Relaxed structures from a DFT study of Sb on Ge's site in free-standing monolayer GeSe (puckered)

They can include metastable forms and reference structures, such as a clean host or a free molecule. Learned potentials proposed many of the starting structures, and made any amorphous part.

A slab (Ge49SbSe50, net moment 1 μB), relaxed in HSE06:
100
Lattice="18.9911 0 0 0 23.0254 0 0 0 19" pbc="T T F"
Ge 3.787 13.778 8.045
Ge 7.6 13.774 8.038
Ge 11.411 13.795 8.041
Ge 15.188 13.808 8.047
Ge 7.579 18.359 8.033
Ge 11.362 18.366 8.022
Ge 3.8 9.232 8.121
Ge 7.653 9.232 8.11
Ge 11.431 9.17 8.124
Ge 15.207 9.154 8.142
Ge 18.963 9.197 8.137
Ge 18.98 13.797 8.053
Se 5.684 16.635 8.143
Se 9.465 16.626 8.129
Se 13.26 16.642 8.114
Se 17.084 16.693 8.147
Ge 3.795 18.392 8.071
Ge 15.161 18.413 8.057
Ge 18.976 18.43 8.08
Se 17.037 21.203 8.147
Ge 11.367 23.02 8.145
Ge 15.155 22.966 8.123
Ge 7.58 0.023 8.17
Ge 7.609 4.624 8.23
Ge 11.421 4.597 8.217
Ge 3.864 4.717 8.234
Se 5.729 7.52 8.236
Se 5.689 12.044 8.164
Se 1.884 12.053 8.182
Se 9.509 12.053 8.155
Se 13.309 12.062 8.178
Se 17.084 12.072 8.187
Se 1.886 16.683 8.161
Se 1.9 21.243 8.226
Se 9.456 21.303 8.228
Se 13.24 21.262 8.204
Ge 3.77 22.982 8.182
Ge 18.937 22.961 8.235
Se 9.498 2.888 8.336
Se 13.309 2.851 8.346
Ge 15.238 4.544 8.264
Ge 18.958 4.595 8.296
Se 13.318 7.428 8.301
Se 17.105 7.426 8.328
Se 1.892 7.495 8.271
Se 9.52 7.461 8.279
Se 5.683 21.301 8.257
Se 17.133 2.812 8.448
Se 5.682 2.921 8.398
Se 1.968 2.944 8.467
Se 7.589 14.339 10.493
Se 3.786 14.362 10.497
Se 11.392 14.368 10.492
Se 15.183 14.404 10.495
Se 18.979 14.389 10.501
Se 3.806 18.909 10.537
Se 7.588 18.905 10.501
Se 11.349 18.909 10.487
Se 15.147 18.915 10.508
Se 18.972 18.965 10.543
Se 15.139 0.428 10.606
Se 11.373 0.515 10.615
Se 7.604 0.551 10.636
Se 3.8 9.811 10.569
Se 7.618 9.822 10.557
Se 11.413 9.81 10.56
Se 15.199 9.805 10.575
Se 18.981 9.819 10.577
Ge 1.893 11.547 10.649
Ge 5.709 11.547 10.633
Ge 13.304 11.542 10.645
Ge 9.522 11.554 10.624
Ge 1.892 16.106 10.613
Ge 5.693 16.079 10.601
Ge 9.484 16.077 10.593
Ge 13.279 16.13 10.579
Ge 17.079 16.133 10.602
Ge 17.08 20.732 10.62
Se 18.875 0.221 10.703
Se 3.861 0.429 10.702
Se 0.037 5.222 10.716
Se 7.607 5.246 10.666
Se 11.409 5.18 10.666
Se 15.204 5.169 10.703
Se 3.845 5.351 10.66
Ge 9.532 6.94 10.749
Ge 1.904 7.033 10.739
Ge 5.766 7.061 10.708
Ge 17.081 11.551 10.653
Ge 5.702 20.617 10.69
Ge 9.473 20.644 10.663
Ge 13.26 20.624 10.651
Ge 1.893 20.66 10.673
Ge 13.296 2.205 10.781
Ge 5.687 2.264 10.834
Ge 9.507 2.27 10.779
Ge 13.31 6.905 10.771
Ge 17.08 6.92 10.798
Ge 17.112 2.038 10.873
Sb 2.134 2.398 10.978

A slab (Ge49SbSe50, charge -1), relaxed in HSE06:
100
Lattice="18.9911 0 0 0 23.0254 0 0 0 19" pbc="T T F"
Ge 7.589 13.741 7.889
Ge 11.435 13.732 7.868
Ge 3.77 13.772 7.923
Ge 15.21 13.784 7.893
Ge 18.975 13.806 7.931
Se 9.482 16.501 7.948
Ge 7.598 18.276 7.944
Ge 11.34 18.28 7.882
Ge 15.135 18.352 7.926
Ge 15.269 9.076 8.016
Ge 3.762 9.201 8.018
Ge 7.656 9.243 7.965
Ge 11.52 9.198 7.982
Se 1.871 12.047 8.045
Se 5.669 12.016 8.009
Se 9.505 12.008 7.959
Se 13.342 12.004 7.974
Se 17.106 12.057 8.04
Se 5.661 16.607 8.012
Se 13.237 16.574 7.956
Se 17.031 16.611 7.954
Se 1.873 16.663 8.037
Ge 18.931 18.399 8.004
Ge 3.787 4.644 8.148
Ge 7.703 4.754 8.119
Se 5.719 7.521 8.114
Se 9.579 7.524 8.097
Ge 18.963 9.129 8.051
Ge 3.766 18.408 8.071
Se 13.191 21.233 8.128
Se 17.013 21.158 8.143
Ge 7.483 22.938 8.113
Ge 15.142 22.916 8.133
Ge 11.309 22.981 8.11
Ge 11.445 4.538 8.156
Se 1.88 7.446 8.238
Se 13.36 7.395 8.2
Se 1.875 21.117 8.242
Se 5.717 21.064 8.198
Se 9.412 21.258 8.198
Se 13.322 2.786 8.347
Se 9.479 2.898 8.304
Se 5.763 3.09 8.332
Ge 15.303 4.437 8.264
Se 17.147 7.333 8.263
Ge 18.955 22.906 8.316
Ge 0.135 4.35 8.44
Se 17.183 2.696 8.534
Ge 3.827 22.787 8.507
Se 2.159 2.739 8.746
Se 7.586 14.278 10.343
Se 11.407 14.25 10.323
Se 15.173 14.346 10.338
Se 7.629 9.823 10.41
Se 11.448 9.832 10.413
Se 15.231 9.79 10.427
Ge 13.351 11.55 10.447
Ge 9.542 11.56 10.433
Se 3.774 14.338 10.371
Se 18.959 14.383 10.375
Ge 9.504 15.987 10.411
Ge 13.266 16.04 10.418
Ge 17.058 16.132 10.419
Se 7.656 18.687 10.416
Se 11.332 18.807 10.352
Se 15.088 18.819 10.385
Se 7.42 0.575 10.542
Se 3.793 9.82 10.452
Se 18.983 9.819 10.471
Ge 5.708 11.547 10.476
Ge 17.086 11.549 10.507
Ge 1.885 11.554 10.511
Ge 5.692 16.044 10.457
Ge 1.873 16.105 10.479
Se 3.802 18.81 10.549
Se 18.871 18.768 10.454
Ge 13.221 20.538 10.55
Se 15.075 0.324 10.615
Se 11.294 0.463 10.575
Se 11.42 5.22 10.574
Se 3.888 5.391 10.559
Se 7.685 5.399 10.554
Ge 5.795 7.135 10.59
Ge 9.614 7.066 10.576
Ge 5.772 20.456 10.631
Ge 9.451 20.504 10.604
Ge 17.053 20.58 10.592
Ge 9.386 2.199 10.734
Se 15.221 5.137 10.673
Ge 13.346 6.895 10.676
Ge 17.107 6.878 10.745
Ge 1.899 7.01 10.714
Ge 1.844 20.609 10.704
Se 18.904 0.142 10.758
Ge 13.252 2.118 10.775
Ge 5.879 2.725 10.784
Se 0.057 5.194 10.776
Ge 17.128 1.87 10.95
Se 3.787 22.699 10.992
Sb 3.134 2.186 11.132

A slab (Ge49SbSe50, charge -1), relaxed in HSE06:
100
Lattice="18.9911 0 0 0 23.0254 0 0 0 19" pbc="T T F"
Se 1.899 2.783 7.662
Ge 0.064 4.438 7.754
Ge 3.735 4.438 7.754
Ge 0.012 9.137 7.819
Ge 3.786 9.137 7.819
Ge 11.395 9.13 7.837
Ge 7.574 9.152 7.84
Ge 15.216 9.152 7.84
Ge 7.541 4.479 7.897
Ge 15.248 4.479 7.897
Ge 11.395 4.553 7.912
Se 1.899 7.409 7.949
Ge 0.004 13.819 7.861
Ge 3.795 13.819 7.861
Ge 7.593 13.808 7.857
Ge 11.395 13.809 7.856
Ge 15.196 13.808 7.857
Ge 7.591 18.443 7.928
Ge 11.395 18.433 7.934
Ge 15.199 18.443 7.928
Ge 0.067 0.107 8.036
Ge 3.732 0.107 8.036
Se 5.677 2.717 8.049
Se 17.113 2.717 8.049
Se 5.691 7.431 7.966
Se 9.479 7.417 7.97
Se 13.31 7.417 7.97
Se 17.099 7.431 7.966
Se 1.899 12.089 7.958
Se 5.69 12.084 7.956
Se 9.495 12.078 7.958
Se 13.295 12.078 7.958
Se 17.1 12.084 7.956
Se 1.899 16.744 8.043
Se 5.685 16.719 8.025
Se 9.49 16.7 7.993
Se 13.299 16.7 7.993
Se 17.105 16.719 8.024
Ge 0 18.48 7.971
Ge 3.799 18.48 7.971
Ge 7.586 23.023 8.009
Ge 11.395 22.988 7.984
Ge 15.203 23.023 8.01
Se 9.5 2.818 8.053
Se 13.29 2.818 8.054
Se 1.899 21.331 8.145
Se 9.496 21.268 8.104
Se 13.293 21.268 8.104
Se 5.671 21.353 8.14
Se 17.118 21.352 8.14
Se 0.034 5.066 10.259
Se 3.764 5.066 10.259
Se 7.562 5.127 10.33
Se 15.227 5.127 10.33
Se 11.395 9.743 10.278
Se 0.008 9.753 10.271
Se 3.791 9.753 10.271
Se 7.589 9.76 10.286
Se 15.201 9.76 10.286
Se 0.004 14.372 10.319
Se 3.795 14.372 10.319
Se 7.593 14.364 10.311
Se 11.395 14.371 10.308
Se 15.197 14.364 10.311
Se 11.395 0.56 10.431
Se 11.395 5.171 10.352
Ge 1.899 6.782 10.417
Ge 5.608 6.814 10.423
Ge 17.182 6.814 10.423
Ge 9.455 6.868 10.427
Ge 13.334 6.868 10.427
Ge 1.899 11.477 10.405
Ge 5.682 11.479 10.403
Ge 9.493 11.476 10.404
Ge 13.296 11.476 10.404
Ge 17.108 11.479 10.403
Ge 9.492 16.099 10.436
Ge 13.298 16.099 10.435
Se 7.604 18.945 10.389
Se 11.395 18.924 10.404
Se 15.186 18.944 10.388
Se 3.805 18.991 10.435
Se 18.985 18.991 10.435
Se 7.614 0.573 10.463
Se 15.176 0.573 10.464
Ge 5.67 2.272 10.525
Ge 9.505 2.301 10.521
Ge 13.285 2.301 10.521
Ge 17.12 2.272 10.525
Ge 1.899 16.103 10.474
Ge 5.697 16.098 10.461
Ge 17.093 16.098 10.461
Ge 9.501 20.664 10.539
Ge 13.289 20.664 10.54
Se 3.855 0.414 10.556
Se 18.935 0.414 10.556
Ge 1.899 20.739 10.59
Ge 5.712 20.705 10.579
Ge 17.078 20.705 10.579
Sb 1.899 1.989 11.338

A slab (Ge49SbSe50, charge -1), relaxed in HSE06:
100
Lattice="18.9911 0 0 0 23.0254 0 0 0 19" pbc="T T F"
Se 2.046 3.313 7.797
Ge 3.983 4.961 8.016
Se 5.762 3.053 8.149
Ge 18.86 4.646 8.135
Ge 7.721 4.693 8.104
Ge 3.848 22.857 8.105
Ge 11.519 4.587 8.186
Ge 3.8 9.288 8.22
Ge 18.955 9.271 8.245
Ge 7.611 22.943 8.158
Se 9.575 2.907 8.26
Ge 15.355 4.406 8.307
Se 1.874 7.541 8.256
Se 17.078 7.538 8.349
Se 5.763 7.621 8.264
Se 9.577 7.589 8.322
Ge 11.488 9.284 8.272
Ge 15.205 9.276 8.284
Ge 7.683 9.355 8.279
Ge 7.579 13.742 8.314
Ge 3.775 13.782 8.331
Ge 11.312 18.217 8.319
Ge 7.573 18.263 8.311
Se 5.758 21.175 8.331
Ge 15.152 22.652 8.283
Ge 11.404 22.863 8.273
Se 13.358 2.798 8.373
Se 13.355 7.513 8.374
Se 5.652 12.019 8.375
Se 1.862 12.086 8.417
Se 9.502 12.055 8.365
Se 13.342 12.188 8.439
Ge 11.402 13.888 8.395
Ge 15.206 13.939 8.395
Ge 18.985 13.868 8.37
Se 13.208 16.55 8.4
Ge 3.807 18.355 8.362
Se 9.462 21.21 8.407
Se 17.086 12.161 8.457
Se 9.401 16.493 8.465
Se 5.664 16.579 8.451
Se 1.896 16.68 8.506
Se 17.131 16.773 8.507
Ge 0.023 18.496 8.464
Ge 15.203 18.515 8.497
Se 16.936 20.904 8.505
Se 13.171 21.04 8.507
Se 1.946 21.261 8.524
Se 17.226 2.663 8.586
Ge 0.214 0.158 8.747
Sb 1.723 2.049 10.095
Se 3.913 0.667 10.477
Se 3.839 5.262 10.495
Se 7.565 0.679 10.56
Ge 5.743 2.487 10.596
Se 0.054 5.204 10.576
Se 11.445 5.182 10.633
Se 7.652 5.251 10.564
Se 15.048 0.373 10.721
Se 11.335 0.556 10.687
Ge 9.504 2.345 10.712
Se 15.249 5.149 10.706
Ge 1.918 6.96 10.696
Ge 5.739 6.985 10.7
Se 3.776 9.725 10.697
Se 7.624 9.781 10.745
Se 11.451 9.83 10.732
Se 15.211 9.809 10.744
Se 18.981 9.763 10.719
Ge 13.28 2.206 10.818
Ge 9.567 6.946 10.751
Ge 13.358 6.882 10.809
Ge 17.136 6.893 10.788
Ge 5.687 11.463 10.83
Ge 9.536 11.56 10.821
Se 7.526 14.207 10.79
Se 3.776 14.296 10.799
Se 0.005 14.395 10.828
Se 11.226 18.803 10.788
Se 3.863 18.925 10.807
Se 7.556 18.916 10.756
Ge 5.717 20.671 10.81
Ge 1.893 11.47 10.857
Ge 17.105 11.52 10.887
Ge 13.326 11.568 10.877
Se 11.339 14.265 10.855
Se 15.21 14.473 10.853
Ge 9.437 15.935 10.931
Ge 5.686 15.986 10.908
Ge 1.919 16.083 10.943
Ge 13.282 16.209 10.863
Ge 17.108 16.185 10.946
Se 0.071 19.034 10.933
Ge 9.446 20.618 10.866
Se 14.983 18.652 10.967
Ge 13.185 20.436 10.984
Ge 1.993 20.704 10.978
Ge 17.074 20.744 10.962
Ge 17.019 1.913 11.065
Se 18.653 22.973 11.203

A slab (Ge49SbSe50, charge -2, net moment 1 μB), relaxed in HSE06:
100
Lattice="18.9911 0 0 0 23.0254 0 0 0 19" pbc="T T F"
Se 1.909 3.509 7.724
Ge 4.047 4.806 8.224
Ge 18.757 4.789 8.229
Ge 7.551 4.462 8.409
Ge 11.409 4.548 8.394
Ge 15.267 4.45 8.411
Se 9.516 2.814 8.537
Se 13.298 2.809 8.538
Se 1.905 7.59 8.475
Se 5.744 7.625 8.527
Se 17.067 7.618 8.532
Ge 3.821 9.324 8.473
Ge 7.647 9.342 8.516
Ge 11.409 9.279 8.494
Ge 15.168 9.337 8.519
Ge 18.98 9.324 8.473
Ge 7.633 22.733 8.468
Ge 15.176 22.705 8.463
Ge 11.408 22.792 8.538
Se 5.631 2.775 8.623
Se 17.179 2.756 8.626
Se 9.507 7.559 8.561
Se 13.309 7.555 8.562
Ge 0.016 13.883 8.639
Ge 3.795 13.874 8.632
Ge 7.589 13.871 8.634
Ge 15.218 13.891 8.644
Ge 11.398 18.201 8.617
Se 5.822 21.015 8.641
Se 16.988 20.995 8.643
Se 1.903 12.134 8.68
Se 5.676 12.125 8.671
Se 9.485 12.15 8.657
Se 17.125 12.137 8.681
Se 13.328 12.161 8.667
Ge 11.407 13.922 8.669
Se 9.484 16.507 8.699
Se 13.308 16.515 8.696
Ge 7.598 18.403 8.696
Ge 15.215 18.436 8.717
Ge 0.003 18.494 8.734
Ge 3.82 18.477 8.727
Se 9.557 21.069 8.74
Se 13.239 21.051 8.744
Se 1.925 21.204 8.745
Ge 0.254 0.119 8.832
Ge 3.642 0.073 8.825
Se 1.909 16.738 8.803
Se 5.675 16.688 8.751
Se 17.136 16.711 8.757
Sb 1.946 2.053 9.955
Se 0.033 5.207 10.69
Se 3.787 5.217 10.687
Se 7.59 5.183 10.823
Se 11.407 5.176 10.831
Se 15.224 5.177 10.825
Se 7.674 0.495 10.887
Se 11.403 0.538 10.939
Se 15.127 0.475 10.881
Ge 1.906 6.936 10.897
Ge 5.684 6.911 10.945
Ge 17.129 6.902 10.949
Se 3.797 9.766 10.949
Ge 9.506 2.247 10.991
Ge 13.307 2.239 10.991
Ge 9.494 6.89 10.983
Ge 13.322 6.886 10.983
Se 0.014 9.769 10.95
Se 7.611 9.806 10.98
Se 11.407 9.822 10.952
Se 15.199 9.807 10.983
Ge 5.687 2.079 11.109
Ge 17.118 2.054 11.11
Ge 1.907 11.496 11.11
Ge 5.694 11.509 11.103
Ge 17.112 11.513 11.111
Ge 9.513 11.562 11.091
Ge 13.297 11.561 11.098
Se 7.554 14.335 11.1
Se 11.4 14.292 11.132
Se 0.024 14.384 11.098
Se 3.79 14.371 11.093
Se 15.249 14.365 11.109
Se 11.389 18.75 11.089
Ge 5.754 20.768 11.101
Ge 17.084 20.807 11.103
Ge 1.911 16.126 11.224
Ge 5.696 16.11 11.192
Ge 9.484 16.062 11.158
Ge 13.318 16.093 11.155
Ge 17.111 16.136 11.195
Se 7.669 18.776 11.153
Se 15.121 18.758 11.175
Se 3.842 19.016 11.173
Se 18.987 19.034 11.181
Ge 9.525 20.489 11.208
Ge 13.275 20.474 11.216
Ge 1.923 20.756 11.205
Se 18.766 0.118 11.273
Se 4.033 0.152 11.276

A slab (Ge49SbSe50, charge -2, net moment 1 μB), relaxed in HSE06:
100
Lattice="18.9911 0 0 0 23.0254 0 0 0 19" pbc="T T F"
Ge 0.001 13.821 7.688
Ge 3.799 13.815 7.711
Ge 7.59 13.824 7.704
Ge 11.393 13.864 7.684
Ge 15.18 13.862 7.674
Se 13.308 16.614 7.677
Ge 11.396 18.392 7.711
Ge 15.21 18.396 7.705
Ge 11.389 9.109 7.807
Ge 15.162 9.136 7.794
Ge 3.793 9.219 7.804
Ge 7.627 9.193 7.824
Ge 18.933 9.217 7.781
Se 1.906 12.079 7.809
Se 5.689 12.078 7.823
Se 9.493 12.109 7.805
Se 13.284 12.124 7.785
Se 17.085 12.106 7.775
Se 9.448 16.685 7.756
Se 17.149 16.69 7.763
Ge 0.012 18.483 7.809
Ge 7.591 18.471 7.801
Se 1.86 7.529 7.938
Se 1.91 16.74 7.85
Se 5.683 16.738 7.853
Ge 3.797 18.504 7.877
Se 9.532 21.189 7.88
Se 13.301 21.196 7.901
Se 17.08 21.236 7.889
Ge 11.415 22.925 7.883
Ge 15.186 22.949 7.885
Ge 0.069 4.483 7.991
Ge 3.772 4.538 7.961
Ge 15.26 4.473 8.021
Se 9.48 7.421 8.047
Se 13.281 7.392 8.026
Se 5.716 7.515 7.998
Se 17.07 7.459 8.004
Ge 0.004 0.018 8.139
Se 13.278 2.824 8.136
Ge 11.307 4.486 8.071
Se 1.935 21.312 8.106
Se 5.667 21.308 8.087
Ge 7.628 22.992 8.129
Se 17.147 2.754 8.221
Ge 7.483 4.445 8.165
Ge 3.792 0.075 8.335
Se 9.422 2.763 8.322
Se 1.951 2.883 8.27
Se 5.567 2.823 8.531
Se 0.004 14.38 10.134
Se 7.59 14.39 10.147
Se 11.394 14.433 10.122
Se 15.196 14.419 10.114
Ge 13.298 16.197 10.147
Se 3.785 9.86 10.241
Se 7.613 9.882 10.245
Se 11.403 9.867 10.205
Se 15.17 9.878 10.197
Se 18.955 9.886 10.211
Ge 13.286 11.607 10.248
Ge 17.06 11.617 10.24
Se 3.795 14.396 10.161
Ge 9.492 16.149 10.21
Ge 17.098 16.134 10.213
Se 11.413 18.792 10.159
Se 15.207 18.822 10.157
Ge 1.878 11.59 10.277
Ge 5.694 11.588 10.29
Ge 9.516 11.607 10.269
Ge 1.892 16.122 10.277
Ge 5.697 16.126 10.282
Se 3.797 18.904 10.347
Se 7.642 18.918 10.267
Se 18.957 18.936 10.275
Ge 13.299 20.492 10.333
Ge 9.504 20.719 10.346
Ge 17.099 20.73 10.347
Se 11.471 0.359 10.368
Se 15.139 0.388 10.365
Se 15.204 5.177 10.434
Se 0.008 5.276 10.415
Se 3.741 5.453 10.383
Ge 1.822 7.097 10.432
Se 11.382 5.192 10.48
Se 7.556 5.288 10.533
Ge 9.492 6.949 10.529
Ge 13.304 6.892 10.5
Ge 17.09 6.937 10.484
Ge 5.684 7.085 10.486
Ge 5.735 20.625 10.493
Ge 1.874 20.656 10.511
Se 7.784 0.103 10.575
Se 18.856 0.196 10.577
Ge 13.298 2.121 10.55
Ge 9.486 1.931 10.728
Ge 17.13 1.996 10.657
Se 3.895 0.148 10.866
Ge 5.337 2.323 11.056
Sb 2.684 2.448 11.326

A slab (Ge49SbSe50, charge -1), relaxed in HSE06:
100
Lattice="18.9911 0 0 0 23.0254 0 0 0 19" pbc="T T F"
Se 2.044 3.282 7.785
Ge 3.978 4.941 7.973
Se 5.759 3.036 8.119
Ge 11.517 4.57 8.128
Ge 18.854 4.619 8.099
Ge 7.718 4.676 8.05
Ge 3.85 22.849 8.111
Se 9.572 2.892 8.221
Se 1.871 7.53 8.193
Se 5.759 7.614 8.195
Se 9.574 7.586 8.246
Ge 3.797 9.28 8.156
Ge 11.485 9.282 8.198
Ge 15.207 9.27 8.214
Ge 18.955 9.262 8.181
Ge 7.678 9.351 8.208
Ge 7.609 22.936 8.16
Se 13.357 2.784 8.335
Ge 15.354 4.39 8.259
Se 13.353 7.51 8.297
Se 17.078 7.527 8.281
Se 5.647 12.025 8.33
Se 9.497 12.063 8.313
Ge 7.573 13.75 8.284
Ge 3.772 13.79 8.307
Ge 18.986 13.876 8.345
Ge 11.309 18.222 8.32
Ge 7.569 18.269 8.323
Ge 15.151 22.651 8.284
Ge 11.403 22.854 8.267
Se 1.861 12.092 8.375
Se 13.342 12.197 8.388
Se 17.087 12.169 8.411
Ge 11.401 13.897 8.361
Ge 15.207 13.948 8.361
Se 13.205 16.555 8.389
Ge 3.805 18.365 8.382
Se 5.758 21.169 8.351
Se 9.459 21.205 8.418
Se 9.397 16.498 8.461
Se 5.659 16.586 8.459
Se 1.895 16.692 8.517
Se 17.135 16.782 8.507
Ge 0.024 18.507 8.479
Ge 15.206 18.521 8.498
Se 16.939 20.91 8.518
Se 13.171 21.036 8.513
Se 1.948 21.261 8.546
Se 17.221 2.643 8.562
Ge 0.215 0.159 8.762
Sb 1.727 2.058 10.098
Se 3.839 5.266 10.445
Se 3.916 0.678 10.478
Se 0.049 5.205 10.531
Se 7.653 5.257 10.504
Se 7.565 0.691 10.555
Ge 5.745 2.501 10.574
Se 11.443 5.188 10.567
Se 15.243 5.156 10.648
Ge 1.915 6.962 10.637
Ge 5.74 6.991 10.634
Se 3.775 9.712 10.635
Se 15.039 0.382 10.717
Se 11.333 0.568 10.675
Ge 9.504 2.359 10.681
Ge 13.353 6.889 10.736
Ge 17.13 6.899 10.723
Ge 9.566 6.953 10.679
Se 7.623 9.769 10.675
Se 11.449 9.821 10.658
Se 15.208 9.797 10.675
Se 18.977 9.751 10.655
Ge 13.276 2.219 10.788
Ge 5.686 11.449 10.779
Ge 1.891 11.456 10.809
Ge 17.102 11.507 10.834
Ge 9.535 11.55 10.764
Ge 13.324 11.557 10.819
Se 7.525 14.19 10.765
Se 11.338 14.247 10.825
Se 3.774 14.281 10.782
Se 0.002 14.379 10.809
Se 15.208 14.463 10.825
Ge 13.282 16.201 10.849
Se 11.226 18.796 10.793
Se 3.862 18.925 10.831
Se 7.557 18.911 10.772
Ge 5.719 20.667 10.831
Ge 9.438 15.916 10.921
Ge 5.685 15.968 10.907
Ge 1.916 16.065 10.945
Ge 17.107 16.17 10.94
Ge 9.449 20.613 10.878
Se 14.98 18.643 10.967
Se 0.068 19.041 10.951
Ge 13.186 20.429 10.989
Ge 1.994 20.708 11.001
Ge 17.071 20.752 10.975
Ge 17.012 1.921 11.05
Se 18.645 22.979 11.215

A slab (Ge49SbSe50, charge +1), relaxed in rev-vdW-DF2:
100
Lattice="19.7983 0 0 0 21.4263 0 0 0 19" pbc="T T F"
Ge 11.879 0.05 8.25
Se 1.98 2.619 8.23
Se 5.956 2.61 8.207
Se 9.907 2.582 8.198
Se 13.851 2.582 8.198
Se 17.802 2.61 8.207
Ge 11.879 4.343 8.242
Ge 7.953 4.358 8.25
Se 1.98 6.877 8.198
Se 5.937 6.858 8.194
Se 9.902 6.872 8.191
Se 13.856 6.872 8.191
Se 17.82 6.858 8.195
Se 1.98 11.138 8.199
Se 5.94 11.141 8.2
Se 9.895 11.134 8.195
Se 13.863 11.134 8.195
Se 17.817 11.141 8.201
Ge 3.959 12.898 8.25
Ge 11.879 12.886 8.246
Se 1.98 15.422 8.207
Se 5.941 15.425 8.205
Se 9.904 15.426 8.207
Se 13.854 15.426 8.208
Se 17.817 15.425 8.205
Ge 0.001 17.172 8.25
Ge 3.959 17.172 8.25
Ge 7.928 17.172 8.249
Ge 11.879 17.185 8.249
Ge 15.83 17.172 8.25
Se 1.98 19.731 8.233
Se 5.941 19.723 8.221
Se 9.895 19.722 8.209
Se 13.863 19.722 8.209
Se 17.817 19.723 8.222
Ge 3.983 0.03 8.254
Ge 19.775 0.03 8.254
Ge 7.935 0.058 8.252
Ge 15.823 0.057 8.252
Ge 4.031 4.409 8.262
Ge 15.805 4.358 8.25
Ge 19.727 4.409 8.262
Ge 0 8.637 8.253
Ge 3.96 8.637 8.253
Ge 7.932 8.627 8.253
Ge 11.879 8.635 8.255
Ge 15.826 8.627 8.254
Ge 0 12.898 8.25
Ge 7.914 12.897 8.25
Ge 15.844 12.897 8.251
Ge 9.922 2.205 10.721
Ge 13.836 2.204 10.721
Ge 6.029 2.258 10.723
Ge 17.729 2.258 10.724
Ge 1.98 6.529 10.714
Ge 5.988 6.519 10.714
Ge 9.921 6.499 10.713
Ge 13.837 6.499 10.713
Ge 17.77 6.519 10.715
Ge 1.98 10.768 10.722
Ge 5.939 10.764 10.721
Ge 9.899 10.762 10.718
Ge 13.859 10.762 10.718
Ge 17.819 10.764 10.722
Ge 1.98 15.029 10.729
Ge 5.94 15.032 10.726
Ge 9.902 15.028 10.728
Ge 13.856 15.028 10.728
Ge 17.818 15.032 10.727
Ge 1.98 19.303 10.75
Ge 5.957 19.292 10.737
Ge 9.908 19.33 10.729
Ge 13.85 19.33 10.729
Ge 17.801 19.292 10.737
Se 4.029 0.428 10.809
Se 11.879 0.434 10.772
Se 19.729 0.428 10.809
Se 7.932 0.459 10.772
Se 15.826 0.458 10.773
Sb 1.98 2.205 10.798
Se 7.934 4.738 10.777
Se 11.879 4.732 10.765
Se 15.824 4.738 10.778
Se 3.973 4.755 10.777
Se 19.785 4.755 10.777
Se 0 9.005 10.774
Se 3.96 9.005 10.774
Se 7.917 8.998 10.776
Se 11.879 9.006 10.779
Se 15.841 8.998 10.776
Se -0.002 13.277 10.772
Se 3.962 13.277 10.772
Se 7.922 13.279 10.772
Se 11.879 13.268 10.769
Se 15.836 13.279 10.773
Se -0.001 17.562 10.776
Se 3.96 17.562 10.775
Se 7.927 17.562 10.775
Se 11.879 17.577 10.771
Se 15.831 17.562 10.775

A slab (Ge49SbSe50, net moment 1 μB), relaxed in rev-vdW-DF2:
100
Lattice="19.7983 0 0 0 21.4263 0 0 0 19" pbc="T T F"
Se 1.98 2.544 7.93
Ge 0.067 4.255 8.009
Ge 3.892 4.255 8.011
Se 1.98 6.841 8.04
Se 5.937 2.533 8.071
Se 17.82 2.533 8.07
Se 9.9 2.567 8.082
Se 13.858 2.567 8.082
Ge 7.908 4.306 8.12
Ge 11.879 4.327 8.128
Ge 15.849 4.306 8.119
Se 5.943 6.856 8.061
Se 9.894 6.851 8.055
Se 13.863 6.852 8.054
Se 17.815 6.855 8.061
Ge 0.001 8.599 8.112
Ge 3.959 8.599 8.113
Ge 7.907 8.61 8.124
Ge 11.878 8.606 8.121
Ge 15.851 8.61 8.123
Se 1.98 11.15 8.082
Se 5.939 11.149 8.083
Se 9.9 11.147 8.088
Se 13.858 11.146 8.088
Se 17.819 11.15 8.082
Se 1.98 15.441 8.133
Se 5.933 15.439 8.125
Se 9.896 15.441 8.113
Se 13.863 15.443 8.113
Se 17.825 15.439 8.126
Se 9.894 19.706 8.122
Se 13.864 19.706 8.122
Ge 7.899 0.043 8.174
Ge 11.879 0.028 8.161
Ge 15.859 0.044 8.174
Ge 0.042 0.101 8.23
Ge 3.919 0.098 8.228
Ge 0.003 12.905 8.156
Ge 3.957 12.905 8.156
Ge 7.917 12.903 8.153
Ge 11.879 12.902 8.151
Ge 15.841 12.903 8.152
Ge 0.001 17.199 8.2
Ge 3.959 17.199 8.201
Ge 7.916 17.194 8.175
Ge 11.879 17.201 8.177
Ge 15.843 17.196 8.175
Se 1.98 19.733 8.194
Se 5.913 19.741 8.154
Se 17.847 19.742 8.154
Ge 5.987 2.247 10.6
Ge 9.908 2.199 10.606
Ge 13.85 2.198 10.606
Ge 17.77 2.249 10.6
Se 0.027 4.675 10.564
Se 3.932 4.676 10.565
Se 7.911 4.717 10.64
Se 11.879 4.733 10.646
Se 15.846 4.719 10.639
Ge 1.979 6.445 10.56
Ge 5.922 6.452 10.573
Ge 9.9 6.482 10.572
Ge 13.858 6.483 10.571
Ge 17.836 6.452 10.573
Se 0.002 8.985 10.634
Se 3.957 8.984 10.635
Se 7.912 8.985 10.648
Se 11.879 8.98 10.645
Se 15.846 8.985 10.648
Ge 1.98 10.74 10.596
Ge 5.931 10.743 10.598
Ge 9.895 10.74 10.601
Ge 13.863 10.739 10.601
Ge 17.827 10.743 10.597
Ge 1.98 15.026 10.645
Ge 5.94 15.025 10.639
Ge 9.899 15.031 10.626
Ge 13.859 15.032 10.626
Ge 17.818 15.025 10.639
Ge 9.904 19.328 10.638
Ge 13.854 19.329 10.638
Se 11.879 0.437 10.677
Se 7.925 0.458 10.692
Se 15.833 0.456 10.691
Se 0.001 13.27 10.68
Se 3.959 13.27 10.68
Se 7.92 13.27 10.675
Se 11.88 13.277 10.673
Se 15.838 13.27 10.674
Se 3.964 17.564 10.727
Se 7.924 17.564 10.698
Se 11.879 17.569 10.701
Se 15.835 17.565 10.699
Se 19.794 17.565 10.726
Ge 1.98 19.318 10.703
Ge 5.954 19.305 10.667
Ge 17.805 19.307 10.666
Se 4.003 0.434 10.789
Se 19.757 0.438 10.792
Sb 1.982 2.199 11.07
